Relaxed point defects in YPrSiTeO4 (Pbcm)

Each is one defect in a periodic cell, named by the atoms that it adds and removes. Nearby atoms may have rearranged, and its site needn't be the most stable one. Unless it was free, the lattice is the bulk crystal's, which may come from another functional.

One O vacancy (O63Pr16Si16Te16Y16, charge +2), loosely relaxed in r2SCAN:
127
Lattice="0 7.1744 -11.4764 0 7.1744 11.4764 12.203 7.1744 0" pbc="T T T"
Te 2.927 8.918 -8.691
Pr 6.804 10.996 -8.615
Te 8.624 13.573 -8.593
Pr 11.515 14.576 -8.601
O 6.391 9.087 -7.083
O 0.261 9.061 -6.978
O 5.763 12.642 -7.033
O 11.889 12.675 -7.029
O 4.411 7.686 -6.053
O 1.703 11.288 -6.089
O 7.797 11.299 -6.085
O 10.46 14.877 -6.023
Si 5.359 8.986 -5.792
Si 0.717 5.402 -5.735
Y 8.459 8.999 -5.717
Y 3.734 12.617 -5.7
Si 6.803 12.554 -5.747
Y 9.835 12.583 -5.704
Si 11.446 16.139 -5.693
Y 2.308 9.029 -5.616
O 4.34 10.248 -5.588
O 1.717 6.669 -5.465
O 10.501 10.242 -5.434
O 7.777 13.823 -5.408
O 6.402 8.932 -4.508
O 5.753 12.459 -4.471
O 11.876 12.498 -4.457
O 0.3 8.88 -4.419
Pr 6.771 6.984 -2.87
Te 3.602 7.923 -2.87
Te 9.68 7.941 -2.88
Pr 5.476 10.555 -2.866
Te 2.513 11.509 -2.898
Te 8.607 11.539 -2.901
Pr 6.772 14.152 -2.881
Te 2.511 4.321 -2.828
Pr 0.627 6.959 -2.832
Pr 11.525 10.546 -2.827
Te 9.695 15.133 -2.843
Pr 11.534 17.74 -2.835
O 0.308 1.725 -1.269
O 5.771 5.312 -1.273
O 0.346 8.889 -1.27
O 6.442 8.895 -1.279
O 5.807 12.472 -1.313
O 11.884 12.469 -1.262
O 6.442 16.105 -1.261
O 11.879 19.694 -1.26
O 10.48 10.249 -0.37
Y 2.354 1.893 -0.256
O 1.707 6.639 -0.303
O 7.8 6.661 -0.314
O 4.418 10.263 -0.345
O 7.811 13.835 -0.324
O 1.731 13.86 -0.274
O 10.533 17.424 -0.306
O 4.391 3.078 -0.22
Y 3.785 12.643 -0.151
Y 3.752 5.465 -0.051
Y 2.364 9.059 -0.054
Si 0.722 5.374 0.023
Si 6.82 5.393 0.007
Si 5.403 9.002 0.002
Y 8.507 8.998 -0.038
Si 0.732 12.596 0.012
Si 6.847 12.551 -0.025
Y 9.853 12.568 -0.023
Si 11.503 16.145 0.011
Si 5.393 16.154 0.019
Y 8.481 16.185 -0.036
Y 9.85 19.81 -0.018
Si 11.54 9.046 0.144
O 4.449 14.85 0.247
O 10.507 7.736 0.339
O 1.705 11.317 0.288
O 7.84 11.295 0.291
O 10.513 14.889 0.328
O 7.811 18.486 0.348
O 1.698 4.098 0.362
O 4.391 7.761 0.357
O 5.77 5.474 1.288
O 0.351 9.05 1.288
O 6.434 9.084 1.291
O 5.811 12.613 1.253
O 11.872 12.64 1.292
O 6.407 16.26 1.321
O 11.907 19.862 1.309
Pr 0.576 3.776 2.874
Te 2.613 6.221 2.868
Pr 5.485 7.391 2.868
Te 9.715 9.974 2.852
Te 3.483 10.106 2.866
Pr 0.485 10.934 2.875
Pr 6.793 10.958 2.856
Te 2.881 13.088 2.858
Te 8.684 13.516 2.877
Pr 5.66 14.479 2.861
Pr 11.59 14.528 2.878
Te 9.65 17.1 2.868
O 6.426 9.089 4.443
O 0.336 9.051 4.468
O 5.808 12.611 4.477
O 11.864 12.632 4.461
O 4.383 7.761 5.366
O 1.701 11.309 5.447
O 10.505 14.882 5.424
O 7.839 11.291 5.453
Si 0.715 5.376 5.732
Si 5.384 9.005 5.727
Si 11.487 16.146 5.747
Y 2.348 9.043 5.788
Y 8.454 8.987 5.762
Si 6.84 12.546 5.756
Y 9.849 12.578 5.785
Y 3.774 12.629 5.872
O 1.691 6.649 6.046
O 10.469 10.232 6.101
O 4.403 10.266 6.072
O 7.8 13.833 6.065
O 0.331 8.899 7.027
O 6.431 8.899 7.004
O 5.797 12.472 7.043
O 11.88 12.459 7.019
Pr 0.617 6.98 8.597
Te 3.608 7.911 8.567
Pr 5.485 10.559 8.611
Te 8.616 11.553 8.646

One O vacancy (O63Pr16Si16Te16Y16, charge +1, atomic moments summing to 0.6 μB), relaxed in r2SCAN:
127
Lattice="0 7.1744 -11.4764 0 7.1744 11.4764 12.203 7.1744 0" pbc="T T T"
Te 3.346 9.63 -8.654
Pr 6.764 10.966 -8.614
Te 8.602 13.55 -8.6
Pr 11.502 14.535 -8.606
O 0.314 9.033 -7.015
O 6.419 9.062 -7.042
O 5.754 12.618 -7.018
O 11.873 12.645 -7.018
O 7.796 11.284 -6.062
O 4.405 7.702 -6.043
O 1.692 11.284 -6.044
O 10.486 14.873 -6.05
Si 5.382 8.977 -5.752
Si 0.707 5.39 -5.729
Y 2.338 9.005 -5.668
Y 8.466 8.98 -5.729
Si 6.804 12.544 -5.74
Y 3.737 12.596 -5.683
Y 9.836 12.554 -5.721
Si 11.478 16.135 -5.733
O 4.381 10.241 -5.48
O 1.697 6.653 -5.407
O 10.498 10.231 -5.425
O 7.787 13.81 -5.416
O 6.428 8.907 -4.473
O 5.762 12.465 -4.455
O 11.866 12.466 -4.453
O 0.32 8.885 -4.45
Te 2.514 4.335 -2.858
Pr 0.635 6.963 -2.859
Pr 6.767 6.976 -2.876
Te 3.592 7.944 -2.858
Te 9.689 7.945 -2.873
Pr 5.459 10.557 -2.857
Te 2.511 11.524 -2.863
Te 8.606 11.54 -2.875
Pr 6.766 14.146 -2.874
Te 9.689 15.129 -2.86
Pr 11.548 17.733 -2.855
Pr 11.537 10.539 -2.821
O 5.773 5.307 -1.288
O 0.348 8.89 -1.271
O 6.444 8.884 -1.282
O 5.773 12.479 -1.286
O 11.87 12.48 -1.271
O 6.45 16.076 -1.282
O 11.869 19.662 -1.27
O 0.324 1.727 -1.243
O 4.415 3.072 -0.302
O 1.703 6.639 -0.298
O 7.802 6.644 -0.316
O 4.42 10.241 -0.328
O 10.493 10.238 -0.34
O 1.706 13.843 -0.324
O 7.802 13.824 -0.314
O 10.522 17.413 -0.315
Y 2.368 1.864 -0.19
Y 3.748 5.437 -0.059
Si 0.71 5.376 0.011
Si 6.815 5.378 -0.002
Y 2.372 9.019 -0.027
Si 5.406 8.976 0.002
Y 8.502 8.977 -0.026
Si 0.716 12.582 0.004
Y 3.754 12.603 -0.039
Si 6.82 12.555 -0.007
Y 9.842 12.555 -0.008
Si 5.402 16.147 -0.004
Si 11.505 16.146 0.009
Y 8.48 16.162 -0.017
Y 9.844 19.769 -0.01
Si 11.554 9.03 0.157
O 1.681 4.095 0.322
O 4.402 7.723 0.331
O 10.52 7.725 0.347
O 1.712 11.327 0.336
O 7.805 11.293 0.316
O 4.417 14.877 0.27
O 10.516 14.885 0.328
O 7.806 18.468 0.323
O 5.76 5.45 1.273
O 0.353 9.054 1.288
O 6.447 9.052 1.282
O 5.774 12.632 1.274
O 11.866 12.64 1.288
O 6.431 16.233 1.289
O 11.88 19.828 1.292
Pr 0.55 3.774 2.874
Te 2.593 6.197 2.869
Pr 5.454 7.378 2.868
Te 3.57 10.007 2.865
Te 9.693 9.965 2.851
Pr 6.763 10.948 2.858
Pr 0.609 10.962 2.872
Te 8.655 13.529 2.875
Te 2.589 13.604 2.863
Pr 5.568 14.505 2.867
Pr 11.572 14.548 2.876
Te 9.68 17.138 2.87
O 6.439 9.056 4.45
O 0.344 9.056 4.464
O 5.773 12.625 4.459
O 11.863 12.633 4.462
O 4.397 7.722 5.395
O 1.71 11.318 5.406
O 7.809 11.288 5.424
O 10.515 14.88 5.419
Si 0.708 5.377 5.741
Si 5.393 8.978 5.728
Y 8.462 8.97 5.746
Si 6.817 12.547 5.739
Si 11.496 16.147 5.744
Y 2.362 9.009 5.763
Y 3.749 12.59 5.77
Y 9.841 12.569 5.765
O 1.692 6.648 6.04
O 4.41 10.243 6.058
O 10.495 10.229 6.056
O 7.793 13.822 6.053
O 0.338 8.898 7.024
O 6.438 8.886 7.008
O 5.77 12.472 7.019
O 11.868 12.473 7.024
Pr 0.627 6.983 8.618
Te 3.595 7.938 8.569
Pr 5.465 10.554 8.599
Te 8.615 11.542 8.615

One Te vacancy (O64Pr16Si16Te15Y16, charge +2), loosely relaxed in r2SCAN:
127
Lattice="0 7.1744 -11.4764 0 7.1744 11.4764 12.203 7.1744 0" pbc="T T T"
Te 3.565 10.207 -8.61
Pr 6.762 10.953 -8.611
Te 8.61 13.554 -8.612
Pr 11.549 14.531 -8.61
O 0.343 9.051 -7.035
O 6.422 9.062 -7.018
O 5.754 12.612 -6.999
O 11.861 12.629 -7.022
O 4.381 7.733 -6.077
O 1.732 11.33 -6.12
O 10.51 14.888 -6.07
O 7.808 11.279 -6.049
Si 11.497 16.151 -5.755
Si 0.706 5.374 -5.748
Y 2.366 8.998 -5.741
Si 5.389 8.978 -5.73
Y 8.459 8.97 -5.731
Si 6.819 12.538 -5.73
Y 9.837 12.55 -5.726
Y 3.776 12.563 -5.579
O 1.684 6.646 -5.419
O 4.399 10.233 -5.383
O 10.501 10.218 -5.4
O 7.802 13.806 -5.421
O 0.349 8.901 -4.48
O 6.437 8.877 -4.456
O 11.866 12.459 -4.465
O 5.793 12.449 -4.431
Te 2.507 4.344 -2.869
Pr 0.621 6.975 -2.93
Pr 6.772 6.957 -2.881
Te 9.701 7.959 -2.857
Pr 11.548 10.56 -2.852
Te 2.508 11.518 -2.877
Pr 6.772 14.132 -2.864
Te 9.698 15.134 -2.888
Pr 11.547 17.734 -2.894
Te 3.592 7.908 -2.842
Pr 5.47 10.528 -2.829
Te 8.627 11.537 -2.844
O 0.348 1.728 -1.264
O 5.793 5.273 -1.314
O 0.328 8.853 -1.292
O 6.431 8.86 -1.252
O 5.756 12.466 -1.273
O 6.436 16.053 -1.288
O 11.866 19.634 -1.28
O 11.922 12.537 -1.217
O 4.398 3.06 -0.361
O 7.802 6.63 -0.325
O 4.402 10.204 -0.278
O 10.527 10.255 -0.308
O 1.684 13.821 -0.325
O 7.793 13.808 -0.319
O 10.499 17.393 -0.343
Y 3.776 5.392 -0.17
O 1.797 6.674 -0.092
Y 2.348 9 -0.052
Y 2.366 1.826 -0.003
Si 6.819 5.362 -0.015
Si 5.387 8.933 0.031
Y 8.465 8.97 -0.003
Si 11.496 8.976 0.01
Si 0.706 12.549 0.004
Si 6.801 12.548 0.01
Y 3.734 12.591 -0.032
Y 9.839 12.569 0
Y 8.459 16.143 -0.014
Si 11.48 16.127 -0.017
Si 5.388 16.154 -0.015
Y 9.837 19.723 -0.019
Si 0.752 5.429 0.067
O 10.51 7.713 0.325
O 1.707 11.294 0.316
O 7.785 11.284 0.337
O 4.38 14.91 0.332
O 10.483 14.871 0.324
O 7.808 18.453 0.305
O 1.734 4.158 0.374
O 4.421 7.652 0.365
O 0.342 1.877 1.291
O 5.753 5.437 1.253
O 0.307 9.039 1.271
O 6.436 9.028 1.31
O 5.743 12.636 1.283
O 6.422 16.236 1.273
O 11.86 19.803 1.277
O 11.946 12.698 1.372
Pr 0.566 3.75 2.867
Pr 5.534 7.313 2.865
Te 3.376 9.577 2.867
Te 9.666 9.973 2.868
Pr 0.622 10.95 2.866
Pr 6.723 10.951 2.866
Te 2.557 13.513 2.865
Te 8.582 13.556 2.865
Pr 5.441 14.577 2.866
Pr 11.449 14.606 2.866
Te 9.667 17.184 2.868
O 6.435 9.027 4.422
O 5.743 12.635 4.448
O 11.945 12.698 4.359
O 0.308 9.038 4.461
O 4.42 7.651 5.368
O 1.706 11.293 5.416
O 7.784 11.283 5.395
O 10.484 14.871 5.408
Si 0.752 5.429 5.664
Si 5.387 8.932 5.701
Y 8.465 8.972 5.736
Si 6.801 12.548 5.722
Y 9.839 12.57 5.731
Si 11.481 16.126 5.749
O 1.799 6.672 5.819
Y 2.348 8.998 5.783
Y 3.734 12.589 5.761
O 4.402 10.204 6.01
O 10.529 10.255 6.04
O 7.792 13.808 6.049
O 11.923 12.539 6.948
O 0.33 8.851 7.024
O 6.431 8.86 6.984
O 5.756 12.465 7.004
Te 3.588 7.907 8.575
Pr 5.471 10.528 8.56
Te 8.627 11.538 8.575
Pr 0.623 6.975 8.663

One Te vacancy (O64Pr16Si16Te15Y16, charge +1, atomic moments summing to 0.4 μB), loosely relaxed in r2SCAN:
127
Lattice="0 7.1744 -11.4764 0 7.1744 11.4764 12.203 7.1744 0" pbc="T T T"
Te 3.602 10.092 -8.609
Pr 6.768 10.956 -8.61
Te 8.599 13.568 -8.612
Pr 11.555 14.553 -8.61
O 6.436 9.047 -7.018
O 0.35 9.064 -7.03
O 5.761 12.61 -7.008
O 11.862 12.633 -7.019
O 4.396 7.711 -6.069
O 1.726 11.332 -6.137
O 7.806 11.279 -6.054
O 10.516 14.892 -6.074
Si 11.501 16.156 -5.755
Si 0.706 5.378 -5.744
Y 2.37 8.98 -5.743
Si 5.394 8.965 -5.737
Y 8.465 8.963 -5.735
Si 6.817 12.539 -5.735
Y 9.837 12.55 -5.741
Y 3.763 12.553 -5.702
O 1.688 6.646 -5.417
O 4.404 10.224 -5.406
O 10.507 10.222 -5.411
O 7.802 13.806 -5.421
O 0.346 8.899 -4.476
O 6.44 8.876 -4.459
O 5.776 12.457 -4.45
O 11.863 12.468 -4.463
Pr 0.633 6.976 -2.909
Pr 6.758 6.961 -2.872
Te 3.588 7.935 -2.861
Te 9.69 7.96 -2.858
Pr 5.454 10.538 -2.854
Pr 11.558 10.564 -2.856
Te 2.509 11.536 -2.898
Te 8.621 11.545 -2.856
Pr 6.757 14.137 -2.872
Te 9.688 15.136 -2.886
Pr 11.557 17.739 -2.889
Te 2.509 4.36 -2.847
O 0.346 1.725 -1.268
O 5.775 5.28 -1.295
O 0.33 8.864 -1.291
O 6.429 8.864 -1.261
O 5.759 12.462 -1.279
O 6.439 16.052 -1.286
O 11.863 19.644 -1.282
O 11.911 12.518 -1.227
O 4.403 3.049 -0.337
O 7.801 6.631 -0.325
O 4.398 10.21 -0.3
O 10.521 10.25 -0.315
O 1.689 13.821 -0.327
O 7.795 13.804 -0.318
O 10.505 17.397 -0.332
O 1.766 6.676 -0.152
Y 2.37 1.806 -0.001
Y 3.763 5.378 -0.045
Si 6.817 5.364 -0.011
Si 5.384 8.941 0.021
Y 2.355 8.99 -0.041
Y 8.461 8.959 0.015
Si 11.5 8.981 0.01
Si 6.803 12.542 0.004
Si 0.706 12.553 -0.001
Y 3.733 12.573 -0.03
Y 9.841 12.554 0.014
Si 5.394 16.14 -0.008
Y 8.464 16.137 -0.009
Si 11.487 16.13 -0.012
Y 9.836 19.724 -0.004
Si 0.743 5.424 0.057
O 10.514 7.717 0.329
O 1.7 11.293 0.308
O 7.788 11.277 0.327
O 4.395 14.886 0.324
O 10.492 14.872 0.319
O 7.807 18.453 0.308
O 1.726 4.157 0.391
O 4.4 7.672 0.354
O 0.349 1.889 1.286
O 5.761 5.434 1.263
O 0.324 9.036 1.272
O 6.424 9.026 1.301
O 5.746 12.622 1.277
O 11.919 12.688 1.348
O 6.435 16.222 1.273
O 11.861 19.808 1.274
Pr 0.646 3.796 2.866
Pr 5.405 7.299 2.865
Te 3.446 9.742 2.866
Te 9.686 10.002 2.866
Pr 6.721 10.932 2.866
Pr 0.621 10.96 2.866
Te 2.54 13.526 2.865
Te 8.598 13.56 2.867
Pr 5.447 14.553 2.866
Pr 11.494 14.586 2.866
Te 9.679 17.165 2.868
O 6.424 9.026 4.43
O 11.919 12.688 4.384
O 0.325 9.036 4.46
O 5.746 12.623 4.454
O 4.399 7.672 5.378
O 1.7 11.293 5.425
O 7.787 11.277 5.404
O 10.494 14.872 5.412
Si 0.743 5.425 5.674
Si 5.384 8.941 5.71
Y 8.461 8.96 5.717
Si 6.803 12.542 5.728
Y 9.842 12.554 5.718
Si 11.488 16.13 5.744
Y 2.356 8.989 5.773
Y 3.733 12.573 5.761
O 1.768 6.677 5.881
O 4.399 10.211 6.031
O 10.522 10.251 6.047
O 7.795 13.804 6.048
O 0.332 8.863 7.023
O 6.428 8.864 6.992
O 5.759 12.463 7.01
O 11.913 12.519 6.958
Pr 0.636 6.976 8.641
Te 3.586 7.934 8.592
Pr 5.454 10.538 8.584
Te 8.62 11.545 8.587

One Pr vacancy (O64Pr15Si16Te16Y16, charge -3), loosely relaxed in r2SCAN:
127
Lattice="0 7.1744 -11.4764 0 7.1744 11.4764 12.203 7.1744 0" pbc="T T T"
Te 3.562 9.894 -8.606
Pr 6.661 10.779 -8.607
Te 8.62 13.509 -8.608
Pr 11.571 14.545 -8.607
O 0.333 9.057 -7.024
O 5.761 12.596 -7.031
O 11.848 12.638 -7
O 6.47 9.121 -6.903
O 1.697 11.291 -6.052
O 10.509 14.89 -6.063
O 7.841 11.314 -6.021
O 4.354 7.681 -5.857
Y 2.389 8.918 -5.771
Y 3.743 12.51 -5.772
Si 6.813 12.551 -5.758
Si 0.71 5.384 -5.736
Si 5.383 8.929 -5.718
Y 8.425 8.955 -5.744
Y 9.833 12.554 -5.735
Si 11.5 16.151 -5.743
O 1.671 6.658 -5.403
O 4.391 10.212 -5.393
O 10.508 10.237 -5.416
O 7.77 13.842 -5.445
O 0.34 8.894 -4.464
O 5.764 12.466 -4.48
O 11.869 12.467 -4.453
O 6.413 8.864 -4.397
Te 2.52 4.404 -2.883
Pr 0.641 6.985 -2.88
Pr 5.444 10.562 -2.879
Pr 11.555 10.566 -2.864
Te 2.521 11.58 -2.854
Te 8.646 11.583 -2.895
Pr 6.746 14.155 -2.897
Te 9.68 15.162 -2.891
Pr 11.554 17.74 -2.875
Pr 6.746 6.98 -2.841
Te 3.558 7.999 -2.787
Te 9.68 7.988 -2.847
O 5.796 12.469 -1.357
O 0.34 1.719 -1.275
O 5.764 5.29 -1.259
O 0.335 8.892 -1.279
O 6.441 8.911 -1.263
O 11.873 12.485 -1.278
O 6.413 16.04 -1.341
O 11.87 19.643 -1.286
O 4.389 3.036 -0.343
O 1.706 6.646 -0.302
O 7.77 6.667 -0.295
O 4.391 10.229 -0.309
O 10.522 10.244 -0.314
O 1.673 13.832 -0.334
O 7.803 13.811 -0.347
O 10.507 17.411 -0.322
Si 6.825 12.527 -0.057
Y 2.39 1.741 0.034
Y 3.744 5.333 0.035
Si 0.716 5.384 -0.001
Si 6.814 5.375 0.019
Y 2.37 8.97 0.015
Si 5.397 8.986 0.019
Y 8.463 8.99 0.03
Si 11.5 8.976 0.004
Si 0.711 12.558 -0.003
Y 9.839 12.563 0.026
Si 5.383 16.102 -0.02
Y 8.425 16.128 0.007
Si 11.49 16.148 -0.001
Y 9.834 19.728 -0.005
Y 3.787 12.597 0.111
O 4.355 14.854 0.12
O 7.866 11.289 0.23
O 1.698 4.115 0.314
O 10.508 7.715 0.323
O 1.692 11.298 0.332
O 10.509 14.879 0.305
O 7.842 18.488 0.281
O 4.438 7.702 0.357
O 5.765 12.491 1.173
O 6.471 16.295 1.165
O 0.333 1.881 1.286
O 5.762 5.42 1.293
O 0.333 9.055 1.274
O 6.444 9.091 1.293
O 11.88 12.638 1.28
O 11.849 19.812 1.261
Pr 0.694 3.793 2.869
Te 2.53 6.401 2.871
Pr 5.489 7.377 2.869
Te 3.57 9.969 2.868
Te 9.656 9.978 2.87
Pr 0.665 11.001 2.869
Pr 6.683 11.111 2.87
Te 2.554 13.607 2.87
Te 8.625 13.595 2.867
Pr 11.541 14.55 2.869
Te 9.691 17.162 2.869
O 6.444 9.09 4.444
O 0.334 9.056 4.463
O 11.879 12.638 4.458
O 5.763 12.494 4.564
O 4.437 7.703 5.38
O 1.692 11.299 5.405
O 10.51 14.88 5.43
O 7.864 11.29 5.505
Y 3.786 12.599 5.629
Si 0.715 5.384 5.739
Y 2.371 8.971 5.722
Si 5.397 8.986 5.719
Y 8.464 8.991 5.71
Y 9.839 12.564 5.711
Si 11.49 16.149 5.739
Si 6.824 12.529 5.793
O 1.703 6.646 6.042
O 4.393 10.229 6.047
O 10.521 10.244 6.051
O 7.803 13.811 6.084
O 0.336 8.893 7.017
O 6.441 8.91 7.001
O 11.872 12.484 7.016
O 5.795 12.47 7.094
Te 3.556 7.994 8.523
Pr 0.643 6.986 8.616
Pr 5.444 10.561 8.616
Te 8.646 11.581 8.63

One Pr vacancy (O64Pr15Si16Te16Y16, charge -2, atomic moments summing to 0.6 μB), loosely relaxed in r2SCAN:
127
Lattice="0 7.1744 -11.4764 0 7.1744 11.4764 12.203 7.1744 0" pbc="T T T"
Te 3.467 9.581 -8.609
Pr 6.663 10.776 -8.607
Te 8.622 13.502 -8.608
Pr 11.543 14.553 -8.607
O 0.328 9.043 -7.003
O 5.753 12.584 -7.021
O 11.873 12.661 -7.023
O 6.454 9.124 -6.908
O 10.497 14.881 -6.055
O 1.712 11.284 -6.038
O 7.84 11.303 -6.019
O 4.339 7.706 -5.822
Y 8.424 8.946 -5.75
Si 6.814 12.541 -5.755
Si 0.717 5.407 -5.742
Si 5.379 8.946 -5.707
Y 2.371 8.977 -5.653
Y 9.832 12.549 -5.743
Y 3.752 12.577 -5.691
Si 11.487 16.14 -5.729
O 1.676 6.678 -5.399
O 4.389 10.236 -5.4
O 10.511 10.234 -5.429
O 7.774 13.833 -5.45
O 5.775 12.47 -4.464
O 11.869 12.473 -4.468
O 0.319 8.891 -4.439
O 6.415 8.878 -4.394
Te 2.514 4.383 -2.894
Pr 0.638 6.975 -2.861
Te 9.68 7.984 -2.866
Pr 5.452 10.56 -2.866
Pr 11.542 10.568 -2.878
Te 8.647 11.585 -2.892
Pr 6.76 14.158 -2.897
Te 9.681 15.158 -2.877
Pr 11.541 17.743 -2.861
Pr 6.762 6.984 -2.841
Te 3.556 7.969 -2.76
Te 2.51 11.555 -2.844
O 5.797 12.478 -1.359
O 0.318 1.716 -1.299
O 5.775 5.294 -1.274
O 0.339 8.899 -1.271
O 6.443 8.908 -1.256
O 11.878 12.477 -1.274
O 6.415 16.054 -1.344
O 11.869 19.649 -1.271
O 7.806 13.813 -0.35
O 4.387 3.06 -0.338
O 1.7 6.65 -0.286
O 7.775 6.658 -0.29
O 4.398 10.238 -0.311
O 10.509 10.235 -0.318
O 1.678 13.853 -0.339
O 10.511 17.409 -0.309
Y 2.37 1.803 -0.086
Si 6.824 12.534 -0.054
Si 0.721 5.375 0.006
Y 3.753 5.402 -0.048
Si 6.815 5.365 0.016
Y 2.37 9.015 -0.008
Si 5.398 8.992 0.025
Y 8.459 8.989 0.031
Si 11.486 8.965 -0.009
Si 0.717 12.583 0.003
Y 9.843 12.559 0.025
Si 5.379 16.12 -0.031
Y 8.423 16.121 0.014
Si 11.495 16.147 0.009
Y 9.832 19.724 0.004
Y 3.8 12.635 0.057
O 4.339 14.88 0.084
O 7.859 11.294 0.238
O 1.713 4.109 0.299
O 10.494 7.707 0.316
O 10.523 14.873 0.318
O 7.842 18.477 0.279
O 4.431 7.713 0.361
O 1.707 11.334 0.363
O 5.757 12.509 1.17
O 6.453 16.298 1.17
O 0.326 1.868 1.265
O 5.754 5.409 1.282
O 0.343 9.06 1.286
O 6.441 9.092 1.3
O 11.888 12.622 1.288
O 11.873 19.837 1.284
Pr 0.637 3.747 2.869
Te 2.612 6.205 2.869
Pr 5.496 7.371 2.869
Te 3.54 9.947 2.867
Te 9.641 9.969 2.87
Pr 0.65 10.998 2.868
Pr 6.67 11.117 2.87
Te 8.636 13.592 2.866
Te 2.65 13.682 2.87
Pr 11.562 14.534 2.869
Te 9.699 17.148 2.869
O 6.441 9.091 4.437
O 11.887 12.622 4.449
O 0.343 9.061 4.452
O 5.756 12.511 4.568
O 4.43 7.714 5.376
O 1.708 11.333 5.375
O 10.524 14.873 5.418
O 7.858 11.295 5.498
Si 0.72 5.375 5.732
Y 2.371 9.016 5.745
Si 5.399 8.991 5.712
Y 8.459 8.989 5.706
Y 3.8 12.635 5.683
Y 9.842 12.559 5.713
Si 11.495 16.147 5.728
Si 6.824 12.535 5.791
O 1.698 6.65 6.025
O 4.4 10.238 6.049
O 10.509 10.235 6.056
O 7.806 13.814 6.088
O 0.34 8.899 7.009
O 6.443 8.907 6.994
O 11.876 12.476 7.011
O 5.797 12.478 7.097
Te 3.557 7.967 8.501
Pr 0.637 6.976 8.597
Pr 5.452 10.559 8.602
Te 8.651 11.585 8.63

One Y vacancy (O64Pr16Si16Te16Y15, charge -3), relaxed in r2SCAN:
127
Lattice="0 7.1744 -11.4764 0 7.1744 11.4764 12.203 7.1744 0" pbc="T T T"
Pr 11.565 14.568 -8.667
Te 3.66 10.059 -8.597
Pr 6.761 10.967 -8.61
Te 8.625 13.564 -8.6
O 6.46 9.044 -7.014
O 0.349 9.06 -7.042
O 11.871 12.626 -7.018
O 5.78 12.653 -7.015
O 4.402 7.717 -6.073
O 7.81 11.293 -6.059
O 10.516 14.884 -6.07
O 1.713 11.293 -6.036
Y 2.376 8.992 -5.765
Si 11.51 16.145 -5.767
Si 0.714 5.38 -5.74
Si 5.402 8.969 -5.748
Y 8.467 8.963 -5.733
Y 3.745 12.557 -5.737
Si 6.82 12.554 -5.739
Y 9.858 12.554 -5.739
O 1.702 6.646 -5.435
O 4.426 10.232 -5.391
O 10.515 10.224 -5.41
O 7.811 13.816 -5.421
O 0.347 8.885 -4.484
O 6.443 8.879 -4.464
O 5.781 12.456 -4.462
O 11.872 12.482 -4.461
Te 2.508 4.374 -2.864
Pr 0.661 6.982 -2.866
Pr 6.732 6.972 -2.867
Te 3.582 7.96 -2.897
Te 9.658 7.957 -2.891
Pr 5.43 10.551 -2.856
Te 2.502 11.51 -2.885
Te 8.624 11.543 -2.884
Pr 6.759 14.143 -2.869
Te 9.694 15.142 -2.894
Pr 11.549 17.732 -2.901
Pr 11.563 10.54 -2.813
O 0.197 1.679 -1.363
O 5.767 5.353 -1.294
O 0.31 8.918 -1.289
O 6.443 8.883 -1.281
O 5.77 12.47 -1.297
O 11.829 12.516 -1.275
O 6.493 16.024 -1.282
O 11.799 19.566 -1.291
O 4.619 3.142 -0.374
O 1.633 6.738 -0.357
O 1.627 13.673 -0.421
O 7.794 6.659 -0.304
O 4.407 10.224 -0.346
O 10.492 10.233 -0.306
O 7.799 13.789 -0.305
O 10.472 17.398 -0.292
Y 3.686 12.8 -0.119
Si 6.789 5.398 -0.005
Si 0.661 5.485 0.013
Y 2.381 8.967 -0.003
Si 5.389 8.968 -0.002
Y 8.483 8.968 0
Si 11.528 8.967 -0.001
Si 0.662 12.451 -0.018
Si 6.79 12.534 0
Y 9.816 12.542 0.007
Si 5.411 16.141 -0.002
Y 8.459 16.141 0
Si 11.479 16.142 -0.001
Y 9.815 19.741 -0.012
Y 3.688 5.133 0.113
O 4.409 7.711 0.342
O 10.491 7.702 0.302
O 7.796 11.276 0.3
O 10.472 14.886 0.29
O 7.8 18.493 0.301
O 1.626 4.263 0.417
O 1.633 11.198 0.354
O 4.623 14.788 0.369
O 5.77 5.461 1.293
O 0.31 9.018 1.288
O 6.442 9.056 1.278
O 5.766 12.578 1.289
O 11.799 12.718 1.286
O 6.492 16.259 1.28
O 11.829 19.769 1.269
O 0.196 1.908 1.361
Pr 0.702 3.767 2.731
Pr 5.446 14.561 2.797
Te 2.503 6.423 2.88
Pr 5.435 7.381 2.851
Te 3.582 9.977 2.893
Te 9.654 9.979 2.888
Pr 0.658 10.958 2.862
Pr 6.735 10.965 2.865
Te 2.511 13.561 2.861
Te 8.618 13.564 2.874
Pr 11.547 14.549 2.898
Te 9.7 17.145 2.892
O 0.348 9.051 4.48
O 6.443 9.057 4.459
O 5.762 12.636 4.46
O 11.87 12.624 4.456
O 4.425 7.705 5.385
O 1.703 11.289 5.432
O 7.8 11.293 5.425
O 10.519 14.878 5.424
Si 0.714 5.38 5.736
Si 5.401 8.967 5.743
Y 8.467 8.969 5.729
Y 3.736 12.557 5.737
Si 6.807 12.554 5.737
Y 9.854 12.554 5.736
Y 2.376 8.944 5.764
Si 11.51 16.138 5.763
O 1.711 6.642 6.031
O 10.518 10.23 6.049
O 7.801 13.815 6.047
O 4.402 10.22 6.068
O 0.349 8.876 7.039
O 6.46 8.892 7.009
O 5.762 12.472 7.015
O 11.871 12.485 7.016
Te 3.662 7.88 8.591
Te 8.618 11.545 8.597
Pr 0.707 6.995 8.743
Pr 5.442 10.545 8.677
